Relaxed surfaces of Ta2Cu3Au3Te8 (R3m)

Miller indices refer to the conventional cell with roughly a = 8.6 Å, c = 21.2 Å. A slab's termination, or an adsorbate's site, needn't be the most stable one. Unless it was free, the lattice is the bulk crystal's, which may come from another functional.

A (01-12) slab (12 Au, 12 Cu, 8 Ta and 32 Te atoms), relaxed in r2SCAN with the first 20 atoms held:
64
Lattice="8.6653 0 0 0 17.3097 0 0 0 27.1491" pbc="T T F"
Te 4.333 6.574 11.958
Te 4.333 15.229 11.958
Te 4.333 2.106 12.087
Te 0 6.484 12.051
Te 4.333 10.761 12.087
Te 0 15.138 12.051
Te 0 2.127 12.161
Te 0 10.781 12.161
Au 4.333 4.369 13.574
Cu 0 8.624 13.576
Au 4.333 13.023 13.574
Cu 0 17.279 13.576
Te 2.145 0.109 15.049
Te 6.52 0.109 15.049
Te 2.145 8.764 15.049
Te 6.52 8.764 15.049
Te 2.103 4.233 15.134
Te 6.562 4.233 15.134
Te 2.103 12.887 15.134
Te 6.562 12.887 15.134
Au 0 8.524 7.778
Cu 4.333 13.119 7.929
Te 2.225 4.414 8.925
Te 6.44 4.414 8.925
Te 2.092 17.207 8.902
Te 6.573 17.207 8.902
Te 2.313 8.489 9.014
Te 6.353 8.489 9.014
Te 2.102 13.125 8.98
Te 6.563 13.125 8.98
Ta 0 0.008 10.506
Au 2.149 2.149 10.462
Au 6.516 2.149 10.462
Ta 4.333 4.301 10.511
Cu 2.146 6.408 10.547
Cu 6.519 6.408 10.547
Ta 0 8.638 10.542
Au 2.153 10.804 10.452
Au 6.512 10.804 10.452
Cu 2.15 15.225 10.539
Cu 6.515 15.225 10.539
Ta 4.333 12.985 10.562
Ta 0 0.043 16.65
Ta 4.333 4.298 16.645
Ta 0 8.667 16.619
Cu 2.167 10.808 16.628
Cu 6.499 10.808 16.628
Ta 4.333 12.968 16.6
Cu 2.16 2.15 16.667
Cu 6.506 2.15 16.667
Au 2.221 6.519 16.658
Au 6.444 6.519 16.658
Au 2.09 15.169 16.668
Au 6.576 15.169 16.668
Te 0 11.053 18.038
Te 4.333 2.138 18.115
Te 0 2.19 18.136
Te 4.333 10.658 18.076
Te 0 6.414 18.241
Te 4.333 15.124 18.274
Te 4.333 6.342 18.362
Te 0 15.333 18.397
Cu 4.333 12.849 19.224
Au 0 8.778 19.371

A (11-20) slab (9 Au, 9 Cu, 6 Ta and 24 Te atoms), relaxed in r2SCAN:
48
Lattice="8.6548 0 0 -0.0209 12.2472 0 0 0 28.0239" pbc="T T F"
Te 4.384 4.784 7.425
Te 4.041 10.572 7.584
Au 6.226 12.012 7.735
Cu 6.322 6.175 8.024
Te 2.2 7.671 9.544
Te 6.68 1.584 9.586
Au 4.381 3.081 9.58
Te 2.168 1.449 9.675
Cu 4.289 9.181 9.748
Ta 4.328 12.244 9.706
Ta 4.336 6.149 9.751
Te 6.519 7.784 9.895
Au 2.139 6.105 11.775
Te 0.158 10.767 11.787
Au 6.512 12.243 11.796
Cu 2.247 0.09 11.871
Te 8.552 4.526 11.868
Te 4.415 4.552 11.911
Cu 6.477 6.1 11.886
Te 4.249 10.688 11.878
Ta 0.056 0.015 14.012
Te 2.199 1.585 14.012
Te 6.554 1.619 14.012
Cu 0.037 3.062 14.012
Ta 0.016 6.117 14.012
Te 6.426 7.577 14.012
Te 2.232 7.652 14.012
Au -0.003 9.188 14.012
Te 4.415 4.552 16.113
Cu 6.477 6.1 16.138
Te 4.249 10.688 16.146
Cu 2.247 0.09 16.153
Te 8.552 4.526 16.156
Au 2.139 6.105 16.249
Te 0.158 10.767 16.237
Au 6.512 12.243 16.228
Te 6.519 7.784 18.129
Te 2.168 1.449 18.349
Ta 4.336 6.149 18.273
Cu 4.289 9.181 18.276
Ta 4.328 12.244 18.318
Te 6.68 1.584 18.438
Au 4.381 3.081 18.444
Te 2.2 7.671 18.479
Cu 6.322 6.175 20
Au 6.226 12.012 20.289
Te 4.041 10.572 20.44
Te 4.384 4.784 20.599

A (01-12) slab (6 Au, 6 Cu, 4 Ta and 16 Te atoms), relaxed in r2SCAN with the first 16 atoms held:
32
Lattice="8.6548 0 0 0 8.6653 0 0 0 25.6735" pbc="T T F"
Te 6.398 0 10.482
Te 2.211 0 10.611
Te 6.488 4.333 10.576
Te 2.19 4.333 10.686
Au 8.603 0 12.098
Cu 4.347 4.333 12.1
Te 4.208 2.187 13.574
Te 4.208 6.478 13.574
Te 0.084 2.229 13.659
Te 0.084 6.436 13.659
Au 6.451 2.149 15.136
Au 6.451 6.516 15.136
Ta 8.636 0 15.162
Cu 2.161 2.149 15.186
Ta 4.318 4.333 15.169
Cu 2.161 6.516 15.186
Te 4.447 2.254 7.439
Te 4.447 6.411 7.439
Te 8.53 2.091 7.456
Te 8.53 6.574 7.456
Au 2.165 2.181 8.94
Au 2.165 6.484 8.94
Ta 8.65 0 9.043
Cu 6.481 2.186 9.039
Ta 4.325 4.333 9.039
Cu 6.481 6.479 9.039
Te 2.289 0 16.649
Te 1.942 4.333 16.588
Te 6.564 4.333 16.825
Te 6.464 0 16.878
Cu 0.099 0 17.786
Au 4.191 4.333 17.951

A (0001) slab (6 Au, 6 Cu, 4 Ta and 16 Te atoms), relaxed in r2SCAN with the first 16 atoms held:
32
Lattice="8.6653 0 0 -4.3326 7.5044 0 0 0 27.3034" pbc="T T F"
Cu 2.149 1.241 11.041
Cu 6.516 1.241 11.041
Cu 4.333 5.023 11.041
Te 4.333 0.024 11.779
Te 2.187 3.74 11.779
Te 6.478 3.74 11.779
Te 0 0 11.907
Ta 4.333 2.501 12.791
Au -2.149 3.762 14.512
Au 2.149 3.762 14.512
Au 0 7.485 14.512
Te 0 2.429 15.525
Te 4.333 2.501 15.499
Te -2.229 6.29 15.525
Te 2.229 6.29 15.525
Ta 0 5.003 16.31
Te 0 5.003 6.698
Au 0 2.654 7.857
Au -2.034 6.177 7.857
Au 2.034 6.177 7.857
Te 2.235 1.29 8.459
Te 6.431 1.29 8.459
Te 4.333 4.924 8.459
Ta 0 0 9.249
Cu 0 2.504 18.111
Cu -2.164 6.253 18.111
Cu 2.164 6.253 18.111
Te 2.16 1.247 18.957
Te 6.505 1.247 18.957
Te 0 5.003 18.969
Te 4.333 5.01 18.957
Ta 0 0 19.621

A (10-11) slab (6 Au, 6 Cu, 4 Ta and 16 Te atoms), relaxed in r2SCAN with the first 16 atoms held:
32
Lattice="8.6548 0 0 -4.317 7.5013 0 0 0 27.3072" pbc="T T F"
Cu 2.182 1.221 11.015
Au 6.472 1.262 11.044
Cu 4.368 5.001 11.015
Te 0.105 2.514 11.832
Te 2.211 6.156 11.832
Te 4.229 2.559 11.916
Te -2.146 6.246 11.896
Ta -4.315 7.5 12.783
Cu -2.135 6.24 14.524
Au -0.031 2.501 14.553
Au 2.155 6.281 14.553
Te 2.232 3.714 15.412
Te 4.229 0.033 15.487
Te 6.419 3.82 15.487
Te -4.212 7.44 15.472
Ta 0.022 4.992 16.316
Te 0.185 4.898 6.892
Au -2.027 3.913 7.891
Au -0.064 7.307 7.891
Cu 2.125 3.776 7.989
Te 6.508 1.241 8.291
Te 2.064 1.287 8.433
Te 4.252 5.07 8.433
Ta 4.326 2.504 9.242
Au 2.235 3.712 18.146
Cu -2.149 3.781 18.08
Cu -0.011 7.478 18.08
Te 6.528 1.23 18.78
Te -0.041 5.029 18.982
Te 2.224 1.109 19.18
Te 4.486 5.021 19.18
Ta 4.409 2.456 19.591
